Relaxed crystal structures

Cu3ZrO4 (Pm-3m), relaxed in r2SCAN:
{"group": "Pm-3m", "cell": {"a": 4.344}, "sites": [["Cu", "3c", 0, 0.5, 0.5], ["Zr", "1a", 0, 0, 0], ["O", "1b", 0.5, 0.5, 0.5], ["O", "3d", 0.5, 0, 0]]}

Cu3ZrO4 (C2/m), relaxed in r2SCAN:
{"group": "C2/m", "cell": {"a": 11.931, "b": 3.135, "c": 5.972, "beta": 109.36}, "sites": [["Zr", "2a", 0, 0, 0], ["Cu", "2d", 0, 0.5, 0.5], ["Cu", "4i", 0.2305, 0, 0.7905], ["O", "4i", 0.069, 0, 0.7111], ["O", "4i", 0.111, 0.5, 0.165]]}

Cu3ZrO4 (P-1), relaxed in r2SCAN:
{"group": "P-1", "cell": {"a": 48.568, "b": 3.477, "c": 5.29, "alpha": 89.92, "beta": 91.03, "gamma": 90.3}, "sites": [["Zr", "2i", 0.025, 0.2517, 0.3193], ["Zr", "2i", 0.0527, 0.7542, 0.8418], ["Zr", "2i", 0.1029, 0.2568, 0.4829], ["Zr", "2i", 0.1302, 0.7578, 1.0056], ["Zr", "2i", 0.1814, 0.2854, 0.6688], ["O", "2i", 0.0205, 0.7517, 0.1135], ["O", "2i", 0.0185, 0.7513, 0.601], ["O", "2i", 0.0572, 0.2542, 1.0474], ["O", "2i", 0.0593, 0.2545, 0.5602], ["O", "2i", 0.0981, 0.7564, 0.2771], ["O", "2i", 0.0963, 0.7579, 0.7626], ["O", "2i", 0.1349, 0.2584, 1.2123], ["O", "2i", 0.1375, 0.2638, 0.7243], ["O", "2i", 0.1732, 0.7546, -0.0657], ["O", "2i", 0.1774, 0.778, 0.4609], ["Cu", "2i", 0.1977, 0.9486, 1.1807], ["O", "2i", 0.2174, 0.2102, -0.0888], ["O", "2i", 0.2191, 0.246, 0.4174], ["O", "2i", 0.265, 0.7175, 0.9086], ["O", "2i", 0.2653, 0.7462, 0.408], ["O", "2i", 0.3118, 0.2182, 0.9006], ["O", "2i", 0.3118, 0.2536, 0.401], ["O", "2i", 0.3584, 0.7145, 0.8886], ["O", "2i", 0.3584, 0.7636, 0.3884], ["O", "2i", 0.4037, 0.1968, 0.8617], ["O", "2i", 0.4037, 0.288, 0.3616], ["Cu", "2i", 0.242, -0.0142, 0.6615], ["Cu", "2i", 0.2419, 0.4825, 0.1606], ["Cu", "2i", 0.2883, 0.4837, 0.6552], ["Cu", "2i", 0.2884, -0.0167, 0.1551], ["Cu", "2i", 0.3353, -0.0105, 0.6457], ["Cu", "2i", 0.3353, 0.4855, 0.1456], ["Cu", "2i", 0.3816, 0.4914, 0.6291], ["Cu", "2i", 0.3816, -0.0099, 0.1292], ["Cu", "2i", 0.4341, 0.2252, 0.6134], ["Cu", "2i", 0.4341, 0.2645, 0.1138], ["Cu", "2i", 0.4616, 0.746, 0.3684], ["Cu", "2i", 0.4616, 0.748, 0.8683], ["Cu", "2i", 0.4861, 0.2492, 0.1227], ["Cu", "2i", 0.4861, 0.2487, 0.6226]]}

Cu3ZrO4 (P-1), relaxed in r2SCAN:
{"group": "P-1", "cell": {"a": 39.425, "b": 3.66, "c": 6.417, "alpha": 89.7, "beta": 86.75, "gamma": 89.8}, "sites": [["Zr", "2i", 0.0008, 0.2539, 0.2469], ["Zr", "2i", 0.0752, 0.2608, 0.8995], ["Zr", "2i", 0.0729, 0.7516, 0.4045], ["Zr", "2i", 0.1485, 0.301, 0.5499], ["Zr", "2i", 0.1476, 0.7522, 0.0549], ["O", "2i", 0.0226, 0.2498, 0.9478], ["O", "2i", 0.0145, 0.7516, 0.3762], ["O", "2i", 0.0595, 0.2529, 0.2744], ["O", "2i", 0.0516, 0.7442, 0.705], ["O", "2i", 0.0963, 0.2419, 0.5986], ["O", "2i", 0.0893, 0.7583, 0.0282], ["O", "2i", 0.1334, 0.2614, 0.9217], ["O", "2i", 0.1251, 0.7228, 0.357], ["O", "2i", 0.167, 0.225, 0.2432], ["O", "2i", 0.163, 0.7846, 0.6887], ["O", "2i", 0.2086, 0.2771, 0.5258], ["O", "2i", 0.2039, 0.7283, 0.0184], ["O", "2i", 0.2526, 0.2097, 0.8012], ["O", "2i", 0.2528, 0.774, 0.2927], ["O", "2i", 0.2979, 0.7347, 0.5776], ["O", "2i", 0.2979, 0.2717, 0.0752], ["O", "2i", 0.379, 0.2474, 0.5426], ["O", "2i", 0.3788, 0.7573, 0.0439], ["O", "2i", 0.4595, 0.7541, 0.5146], ["O", "2i", 0.4595, 0.2485, 0.0133], ["Cu", "2i", 0.2093, -0.023, 0.7618], ["Cu", "2i", 0.2104, 0.0139, 0.2696], ["Cu", "2i", 0.2526, 0.497, 0.5486], ["Cu", "2i", 0.2507, 0.4957, 0.0466], ["Cu", "2i", 0.3, -0.0041, 0.8265], ["Cu", "2i", 0.3002, 0.0015, 0.3226], ["Cu", "2i", 0.3374, 0.4805, 0.5552], ["Cu", "2i", 0.3372, 0.5268, 0.0558], ["Cu", "2i", 0.3778, 0.0022, 0.7935], ["Cu", "2i", 0.3777, 0.0024, 0.2937], ["Cu", "2i", 0.4192, 0.5018, 0.5284], ["Cu", "2i", 0.4191, 0.5019, 0.0287], ["Cu", "2i", 0.4596, 0.0014, 0.7639], ["Cu", "2i", 0.4597, 0.0011, 0.2639], ["Cu", "1h", 0.5, 0.5, 0.5], ["Cu", "1e", 0.5, 0.5, 0]]}

Cu11O6 (P21/c), relaxed in r2SCAN:
{"group": "P2_1/c", "cell": {"a": 21.004, "b": 3.45, "c": 5.133, "beta": 98.03}, "sites": [["Cu", "2a", 0, 0, 0], ["O", "4e", 0.0553, 0.3029, 0.2564], ["Cu", "4e", 0.1107, 0.4988, 0.0124], ["O", "4e", 0.1655, 0.8107, 0.2654], ["Cu", "4e", 0.2212, -0.0042, 0.0169], ["O", "4e", 0.2722, 0.3485, 0.2497], ["Cu", "4e", 0.3436, 0.2647, 0.0343], ["Cu", "4e", 0.4089, 0.7473, 0.3221], ["Cu", "4e", 0.4674, 0.2506, 0.1062]]}

Cu3ZrO4 (P-1), relaxed in r2SCAN:
{"group": "P-1", "cell": {"a": 47.727, "b": 3.467, "c": 5.323, "alpha": 89.95, "beta": 89.97, "gamma": 90.31}, "sites": [["Zr", "2i", 0.0256, 0.2518, 0.3183], ["Zr", "2i", 0.0534, 0.7543, 0.8361], ["Zr", "2i", 0.1049, 0.2572, 0.4747], ["Zr", "2i", 0.1323, 0.7581, -0.0072], ["Zr", "2i", 0.1846, 0.2842, 0.652], ["O", "2i", 0.0208, 0.7517, 0.1134], ["O", "2i", 0.0188, 0.7514, 0.5998], ["O", "2i", 0.0582, 0.2544, 0.0409], ["O", "2i", 0.0604, 0.2546, 0.5547], ["O", "2i", 0.0998, 0.7566, 0.27], ["O", "2i", 0.0979, 0.7582, 0.7546], ["O", "2i", 0.1373, 0.2587, 0.1985], ["O", "2i", 0.1398, 0.2641, 0.7115], ["O", "2i", 0.1762, 0.7567, 0.9172], ["O", "2i", 0.1804, 0.7763, 0.4443], ["Cu", "2i", 0.2009, 0.9489, 0.1611], ["O", "2i", 0.2211, 0.2136, 0.89], ["O", "2i", 0.2228, 0.2399, 0.3955], ["O", "2i", 0.2696, 0.7259, 0.8851], ["O", "2i", 0.27, 0.7382, 0.3848], ["O", "2i", 0.3173, 0.2327, 0.88], ["O", "2i", 0.3174, 0.2398, 0.3802], ["O", "2i", 0.365, 0.7378, 0.8773], ["O", "2i", 0.365, 0.7417, 0.3773], ["O", "2i", 0.412, 0.242, 0.8757], ["O", "2i", 0.412, 0.2447, 0.3757], ["Cu", "2i", 0.2461, 0.9852, 0.6385], ["Cu", "2i", 0.2459, 0.4828, 0.1379], ["Cu", "2i", 0.2935, 0.4836, 0.6322], ["Cu", "2i", 0.2936, 0.9837, 0.1321], ["Cu", "2i", 0.3411, 0.986, 0.6285], ["Cu", "2i", 0.3411, 0.4901, 0.1285], ["Cu", "2i", 0.3879, 0.466, 0.6264], ["Cu", "2i", 0.3879, 1.0171, 0.1264], ["Cu", "2i", 0.4337, 0.7445, 0.8754], ["Cu", "2i", 0.4337, 0.7455, 0.3754], ["Cu", "2i", 0.461, 0.2452, 0.6251], ["Cu", "2i", 0.461, 0.2489, 0.1251], ["Cu", "2i", 0.4864, 0.7493, 0.8751], ["Cu", "2i", 0.4864, 0.7486, 0.375]]}

Cu11O5 (P-1), relaxed in r2SCAN:
{"group": "P-1", "cell": {"a": 20.343, "b": 3.51, "c": 5.122, "alpha": 89.33, "beta": 91.86, "gamma": 89.88}, "sites": [["Cu", "1a", 0, 0, 0], ["Cu", "1g", 0, 0.5, 0.5], ["O", "2i", 0.0549, 0.2224, 0.2702], ["O", "2i", 0.0584, 0.2742, 0.7703], ["Cu", "2i", 0.1132, 0.4974, 0.0401], ["Cu", "2i", 0.1131, -0.0034, 0.5411], ["O", "2i", 0.1647, 0.7153, 0.3119], ["O", "2i", 0.174, 0.7694, 0.8119], ["Cu", "2i", 0.2256, 0.9966, 0.0783], ["Cu", "2i", 0.2253, 0.4879, 0.5835], ["O", "2i", 0.2761, 0.2178, 0.35], ["Cu", "2i", 0.3421, 0.2671, 0.0937], ["Cu", "2i", 0.3438, 0.2425, 0.6177], ["Cu", "2i", 0.4082, 0.7505, 0.3637], ["Cu", "2i", 0.4065, 0.7507, 0.8642], ["Cu", "2i", 0.4671, 0.2505, 0.1195], ["Cu", "2i", 0.468, 0.2495, 0.6227]]}

Cu3ZrO4 (C2/c), relaxed in r2SCAN:
{"group": "C2/c", "cell": {"a": 12.036, "b": 6.11, "c": 5.716, "beta": 105.79}, "sites": [["Zr", "4e", 0, 0.1526, 0.25], ["Cu", "4e", 0, 0.6306, 0.25], ["Cu", "8f", 0.2435, 0.1107, 0.7267], ["O", "8f", 0.0854, 0.125, 0.6329], ["O", "8f", 0.1007, 0.6069, 0.682]]}

Cu3ZrO4 (P-1), relaxed in r2SCAN:
{"group": "P-1", "cell": {"a": 8.494, "b": 3.518, "c": 6.814, "alpha": 92.09, "beta": 116.68, "gamma": 88.87}, "sites": [["Zr", "2i", 0.0069, 0.2645, 0.2336], ["O", "2i", 0.1066, 0.2555, 1.0042], ["O", "2i", 0.073, 0.7584, 0.4176], ["O", "2i", 0.3112, 0.1899, 0.4058], ["O", "2i", 0.2895, 0.7632, 0.8798], ["Cu", "2i", 0.3223, 0.9396, 0.6458], ["Cu", "2i", 0.3427, 0.0343, 0.1531], ["Cu", "1h", 0.5, 0.5, 0.5], ["Cu", "1e", 0.5, 0.5, 0]]}

Cu3ZrO4 (P1), relaxed in r2SCAN:
{"group": "P1", "cell": {"a": 39.603, "b": 3.666, "c": 6.377, "alpha": 89.8, "beta": 86.66, "gamma": 89.74}, "sites": [["Zr", "1a", 0.0008, 0.2539, 0.2469], ["Zr", "1a", 0.075, 0.2638, 0.9019], ["Zr", "1a", 0.0736, 0.7526, 0.4017], ["Zr", "1a", 0.1482, 0.2823, 0.5578], ["Zr", "1a", 0.1479, 0.7638, 0.0533], ["Zr", "1a", 0.9997, 0.7462, 0.7494], ["Zr", "1a", 0.9253, 0.7394, 0.0961], ["Zr", "1a", 0.9272, 0.2472, 0.5941], ["Zr", "1a", 0.8522, 0.7002, 0.4454], ["Zr", "1a", 0.8527, 0.2482, 0.9424], ["O", "1a", 0.0227, 0.2446, 0.9462], ["O", "1a", 0.0146, 0.7517, 0.375], ["O", "1a", 0.0597, 0.2529, 0.2733], ["O", "1a", 0.0518, 0.7353, 0.7033], ["O", "1a", 0.0966, 0.2315, 0.6], ["O", "1a", 0.0892, 0.7597, 0.0272], ["O", "1a", 0.1333, 0.2608, 0.9311], ["O", "1a", 0.1251, 0.711, 0.3529], ["O", "1a", 0.1685, 0.2151, 0.2516], ["O", "1a", 0.1606, 0.7672, 0.6925], ["O", "1a", 0.9777, 0.7477, 0.05], ["O", "1a", 0.9857, 0.2478, 0.6214], ["O", "1a", 0.9407, 0.7468, 0.7236], ["O", "1a", 0.9486, 0.2556, 0.292], ["O", "1a", 0.9041, 0.7606, 0.3986], ["O", "1a", 0.911, 0.2416, 0.9685], ["O", "1a", 0.867, 0.7391, 0.0762], ["O", "1a", 0.8753, 0.2805, 0.6391], ["O", "1a", 0.8337, 0.7801, 0.7532], ["O", "1a", 0.8374, 0.2163, 0.308], ["O", "1a", 0.212, 0.2608, 0.5346], ["O", "1a", 0.2058, 0.7582, 0.0285], ["O", "1a", 0.2902, 0.785, 0.4939], ["O", "1a", 0.2882, 0.2862, 0.9953], ["O", "1a", 0.3702, 0.2703, 0.4643], ["O", "1a", 0.3696, 0.7687, 0.9654], ["O", "1a", 0.4509, 0.7681, 0.4362], ["O", "1a", 0.4507, 0.2699, 0.9353], ["O", "1a", 0.5316, 0.2629, 0.4057], ["O", "1a", 0.5315, 0.7652, 0.9067], ["O", "1a", 0.6125, 0.2826, 0.8707], ["O", "1a", 0.6125, 0.7399, 0.3718], ["O", "1a", 0.6591, 0.7952, 0.6499], ["O", "1a", 0.6588, 0.2222, 0.1501], ["O", "1a", 0.703, 0.3015, 0.4238], ["O", "1a", 0.7032, 0.7095, 0.9256], ["O", "1a", 0.7481, 0.8092, 0.1953], ["O", "1a", 0.7476, 0.2183, 0.7035], ["O", "1a", 0.7916, 0.7224, 0.4694], ["O", "1a", 0.7964, 0.2799, 0.977], ["Cu", "1a", 0.2163, 0.993, 0.7749], ["Cu", "1a", 0.2132, 0.0189, 0.277], ["Cu", "1a", 0.2498, 0.5342, 0.5082], ["Cu", "1a", 0.2461, 0.5116, 0.0106], ["Cu", "1a", 0.2885, 0.0319, 0.7461], ["Cu", "1a", 0.2874, 0.0312, 0.2441], ["Cu", "1a", 0.3302, 0.5275, 0.4782], ["Cu", "1a", 0.3289, 0.5277, 0.9813], ["Cu", "1a", 0.3699, 0.02, 0.7151], ["Cu", "1a", 0.3702, 0.0201, 0.2145], ["Cu", "1a", 0.4106, 0.5188, 0.4504], ["Cu", "1a", 0.4102, 0.519, 0.9502], ["Cu", "1a", 0.4508, 0.0187, 0.6859], ["Cu", "1a", 0.4507, 0.0189, 0.1858], ["Cu", "1a", 0.4914, 0.5167, 0.4209], ["Cu", "1a", 0.4912, 0.5165, 0.9212], ["Cu", "1a", 0.5323, 0.014, 0.6559], ["Cu", "1a", 0.5324, 0.0141, 0.1558], ["Cu", "1a", 0.573, 0.4907, 0.3931], ["Cu", "1a", 0.573, 0.5347, 0.8928], ["Cu", "1a", 0.6113, 0.0141, 0.6227], ["Cu", "1a", 0.6112, 0.0081, 0.1226], ["Cu", "1a", 0.6581, 0.5048, 0.8989], ["Cu", "1a", 0.658, 0.5134, 0.399], ["Cu", "1a", 0.7033, 0.0095, 0.1724], ["Cu", "1a", 0.7034, 0.0073, 0.6752], ["Cu", "1a", 0.7475, 0.5071, 0.4481], ["Cu", "1a", 0.7491, 0.5103, 0.9512], ["Cu", "1a", 0.7915, 0.0361, 0.2366], ["Cu", "1a", 0.7903, 0.9809, 0.7282]]}

Cu3ZrO4 (P1), relaxed in r2SCAN:
{"group": "P1", "cell": {"a": 47.786, "b": 3.47, "c": 5.324, "alpha": 89.95, "beta": 86.61, "gamma": 90.38}, "sites": [["Zr", "1a", 0.0256, 0.2518, 0.3183], ["Zr", "1a", 0.0534, 0.7547, 0.8216], ["Zr", "1a", 0.1049, 0.2587, 0.4339], ["Zr", "1a", 0.1322, 0.7595, 0.9373], ["Zr", "1a", 0.1848, 0.2723, 0.5727], ["Zr", "1a", 0.9743, 0.7472, 0.7087], ["Zr", "1a", 0.9465, 0.2443, 0.2054], ["Zr", "1a", 0.8951, 0.7405, 0.5941], ["Zr", "1a", 0.8676, 0.2392, 0.0904], ["Zr", "1a", 0.8153, 0.7117, 0.4588], ["O", "1a", 0.0208, 0.7515, 0.1162], ["O", "1a", 0.0187, 0.7512, 0.6035], ["O", "1a", 0.0582, 0.2549, 0.0236], ["O", "1a", 0.0603, 0.2552, 0.5366], ["O", "1a", 0.0998, 0.7579, 0.2317], ["O", "1a", 0.0978, 0.7593, 0.717], ["O", "1a", 0.1373, 0.2605, 0.1409], ["O", "1a", 0.1398, 0.2662, 0.6529], ["O", "1a", 0.1761, 0.7674, 0.8399], ["O", "1a", 0.1811, 0.7713, 0.3631], ["O", "1a", 0.2199, 0.2241, 0.7947], ["O", "1a", 0.2237, 0.2243, 0.3056], ["O", "1a", 0.9791, 0.2475, 0.9109], ["O", "1a", 0.9812, 0.2478, 0.4235], ["O", "1a", 0.9417, 0.7441, 1.0034], ["O", "1a", 0.9396, 0.7438, 0.4905], ["O", "1a", 0.9001, 0.2412, 0.7959], ["O", "1a", 0.9021, 0.2396, 0.3105], ["O", "1a", 0.8626, 0.7384, 0.8875], ["O", "1a", 0.8601, 0.7329, 0.3756], ["O", "1a", 0.8237, 0.2398, 0.1891], ["O", "1a", 0.8195, 0.2199, 0.6641], ["O", "1a", 0.7788, 0.782, 0.24], ["O", "1a", 0.7771, 0.7556, 0.7354], ["O", "1a", 0.7303, 0.2688, 0.2703], ["O", "1a", 0.7299, 0.2565, 0.7709], ["O", "1a", 0.6826, 0.7611, 0.3004], ["O", "1a", 0.6826, 0.7542, 0.8002], ["O", "1a", 0.635, 0.2553, 0.3281], ["O", "1a", 0.635, 0.2514, 0.8281], ["O", "1a", 0.5874, 0.7499, 0.3547], ["O", "1a", 0.5875, 0.7478, 0.8547], ["O", "1a", 0.5398, 0.2451, 0.3808], ["O", "1a", 0.5399, 0.2438, 0.8808], ["O", "1a", 0.4923, 0.7404, 0.4065], ["O", "1a", 0.4923, 0.7397, -0.0935], ["O", "1a", 0.4447, 0.2358, 0.4321], ["O", "1a", 0.4447, 0.2354, -0.068], ["O", "1a", 0.3976, 0.7312, 0.4572], ["O", "1a", 0.3975, 0.731, -0.0427], ["Cu", "1a", 0.2001, 0.9839, 0.0738], ["Cu", "1a", 0.2432, 0.7129, 0.7871], ["Cu", "1a", 0.244, 0.7174, 0.2908], ["Cu", "1a", 0.2708, 0.2179, 0.526], ["Cu", "1a", 0.2709, 0.2203, 0.024], ["Cu", "1a", 0.2961, 0.7218, 0.7614], ["Cu", "1a", 0.2964, 0.7222, 0.2616], ["Cu", "1a", 0.3234, 0.2246, 0.4969], ["Cu", "1a", 0.3234, 0.2242, -0.0028], ["Cu", "1a", 0.3488, 0.7287, 0.7334], ["Cu", "1a", 0.3489, 0.7247, 0.2336], ["Cu", "1a", 0.376, 0.2292, 0.4689], ["Cu", "1a", 0.376, 0.2291, -0.0311], ["Cu", "1a", 0.4217, 0.5089, 0.6945], ["Cu", "1a", 0.4217, 0.9581, 0.1942], ["Cu", "1a", 0.4686, 0.99, 0.6692], ["Cu", "1a", 0.4685, 0.4857, 0.1693], ["Cu", "1a", 0.5161, 0.4925, 0.6437], ["Cu", "1a", 0.5161, 0.992, 0.1437], ["Cu", "1a", 0.5637, -0.0033, 0.6178], ["Cu", "1a", 0.5637, 0.4966, 0.1178], ["Cu", "1a", 0.6112, 0.5011, 0.5915], ["Cu", "1a", 0.6112, 0.0011, 0.0915], ["Cu", "1a", 0.6588, 0.0054, 0.5644], ["Cu", "1a", 0.6588, 0.5055, 0.0644], ["Cu", "1a", 0.7064, 0.5105, 0.5357], ["Cu", "1a", 0.7063, 0.0108, 1.0359], ["Cu", "1a", 0.7538, 0.0099, 0.5046], ["Cu", "1a", 0.754, 0.5124, 1.0051], ["Cu", "1a", 0.799, 0.047, 0.9582]]}

Cu3ZrO4 (P1), relaxed in r2SCAN:
{"group": "P1", "cell": {"a": 50.666, "b": 3.499, "c": 5.257, "alpha": 89.89, "beta": 89.19, "gamma": 88.42}, "sites": [["Zr", "1a", 0.0248, 0.2405, 0.311], ["Zr", "1a", 0.0521, 0.7302, 0.8256], ["Zr", "1a", 0.099, 0.2105, 0.4363], ["Zr", "1a", 0.1267, 0.6999, 0.9508], ["Zr", "1a", 0.1734, 0.209, 0.5899], ["Zr", "1a", 0.9777, 0.7598, 0.6994], ["Zr", "1a", 0.9506, 0.27, 0.1848], ["Zr", "1a", 0.9031, 0.7902, 0.5681], ["Zr", "1a", 0.8765, 0.3017, 0.0533], ["Zr", "1a", 0.8277, 0.7952, 0.4105], ["O", "1a", 0.0211, 0.7424, 0.1074], ["O", "1a", 0.0193, 0.7429, 0.597], ["O", "1a", 0.0563, 0.2281, 0.029], ["O", "1a", 0.058, 0.2277, 0.5389], ["O", "1a", 0.0955, 0.7124, 0.2335], ["O", "1a", 0.0936, 0.7138, 0.7218], ["O", "1a", 0.1316, 0.1979, 0.1615], ["O", "1a", 0.1324, 0.1988, 0.6648], ["O", "1a", 0.1662, 0.6783, 0.8448], ["O", "1a", 0.1804, 0.6992, 0.379], ["O", "1a", 0.982, 0.2577, 0.9028], ["O", "1a", 0.9837, 0.2572, 0.4132], ["O", "1a", 0.9468, 0.7719, 0.9813], ["O", "1a", 0.9449, 0.7725, 0.4701], ["O", "1a", 0.9077, 0.2882, 0.7717], ["O", "1a", 0.9094, 0.286, 0.2846], ["O", "1a", 0.8725, 0.8031, 0.8485], ["O", "1a", 0.87, 0.7988, 0.3379], ["O", "1a", 0.8357, 0.3257, 0.1408], ["O", "1a", 0.8319, 0.3014, 0.6162], ["O", "1a", 0.2102, 0.1269, 0.7699], ["O", "1a", 0.2513, 0.5803, 0.2763], ["O", "1a", 0.2913, 0.0736, 0.7764], ["O", "1a", 0.3311, 0.555, 0.2722], ["O", "1a", 0.371, 0.0392, 0.7668], ["O", "1a", 0.4108, 0.5234, 0.2614], ["O", "1a", 0.4508, 0.0075, 0.756], ["O", "1a", 0.4906, 0.4915, 0.2506], ["O", "1a", 0.5305, 0.9762, 0.7454], ["O", "1a", 0.5694, 0.4576, 0.2425], ["O", "1a", 0.6118, 0.9368, 0.7331], ["O", "1a", 0.6147, 0.948, 0.2361], ["O", "1a", 0.6576, 0.4139, 0.7216], ["O", "1a", 0.6585, 0.4283, 0.2208], ["O", "1a", 0.7027, 0.8949, 0.7073], ["O", "1a", 0.7029, 0.9118, 0.2078], ["O", "1a", 0.7475, 0.3756, 0.6927], ["O", "1a", 0.7478, 0.3964, 0.1919], ["O", "1a", 0.7934, 0.8852, 0.1778], ["O", "1a", 0.7918, 0.8516, 0.6715], ["Cu", "1a", 0.1963, 0.8624, 0.0768], ["Cu", "1a", 0.2318, 0.3426, 0.0187], ["Cu", "1a", 0.2315, 0.862, 0.5238], ["Cu", "1a", 0.271, 0.3293, 0.5289], ["Cu", "1a", 0.2712, 0.8267, 0.0261], ["Cu", "1a", 0.3112, 0.3136, 0.0243], ["Cu", "1a", 0.311, 0.8134, 0.5238], ["Cu", "1a", 0.351, 0.2969, 0.5198], ["Cu", "1a", 0.351, 0.7976, 0.0196], ["Cu", "1a", 0.3909, 0.2815, 0.014], ["Cu", "1a", 0.3909, 0.7811, 0.514], ["Cu", "1a", 0.4308, 0.2654, 0.5087], ["Cu", "1a", 0.4308, 0.7655, 0.0088], ["Cu", "1a", 0.4708, 0.2493, 0.003], ["Cu", "1a", 0.4707, 0.7496, 0.5033], ["Cu", "1a", 0.5105, 0.2328, 0.4982], ["Cu", "1a", 0.5106, 0.7339, -0.0017], ["Cu", "1a", 0.551, 0.2174, 0.9887], ["Cu", "1a", 0.5508, 0.7139, 0.4982], ["Cu", "1a", 0.591, 0.198, 0.4881], ["Cu", "1a", 0.5905, 0.6969, 0.9811], ["Cu", "1a", 0.6355, 0.1802, 0.9783], ["Cu", "1a", 0.6358, 0.6825, 0.4778], ["Cu", "1a", 0.6802, 0.1617, 0.4649], ["Cu", "1a", 0.6802, 0.6625, 0.9642], ["Cu", "1a", 0.7252, 0.145, 0.9502], ["Cu", "1a", 0.7253, 0.6448, 0.4501], ["Cu", "1a", 0.7697, 0.1216, 0.4338], ["Cu", "1a", 0.7698, 0.6248, 0.9347], ["Cu", "1a", 0.812, 0.1413, 0.9024]]}

Cu3ZrO4 (P21/c), relaxed in r2SCAN:
{"group": "P2_1/c", "cell": {"a": 25.959, "b": 5.309, "c": 5.478, "beta": 91.15}, "sites": [["Cu", "4e", 0.0011, 0.2272, 0.2506], ["Cu", "4e", 0.095, 0.4977, 0.0177], ["Cu", "4e", 0.0964, 0.009, 0.0081], ["Cu", "4e", 0.1721, 0.7522, 0.808], ["Cu", "4e", 0.2111, 0.2177, 0.6486], ["Cu", "4e", 0.294, 0.5306, 0.8909], ["Zr", "4e", 0.3498, 0.0434, 0.8993], ["Zr", "4e", 0.4569, 0.5456, 0.7414], ["O", "4e", 0.049, 0.5276, 0.7559], ["O", "4e", 0.1433, 0.0681, 0.7627], ["O", "4e", 0.2136, 0.0153, 0.3697], ["O", "4e", 0.2944, 0.252, 0.1328], ["O", "4e", 0.3209, 0.7428, 0.1499], ["O", "4e", 0.3906, 0.1753, 0.2222], ["O", "4e", 0.4167, 0.6706, 0.4084], ["O", "4e", 0.4901, 0.2415, 0.4772]]}
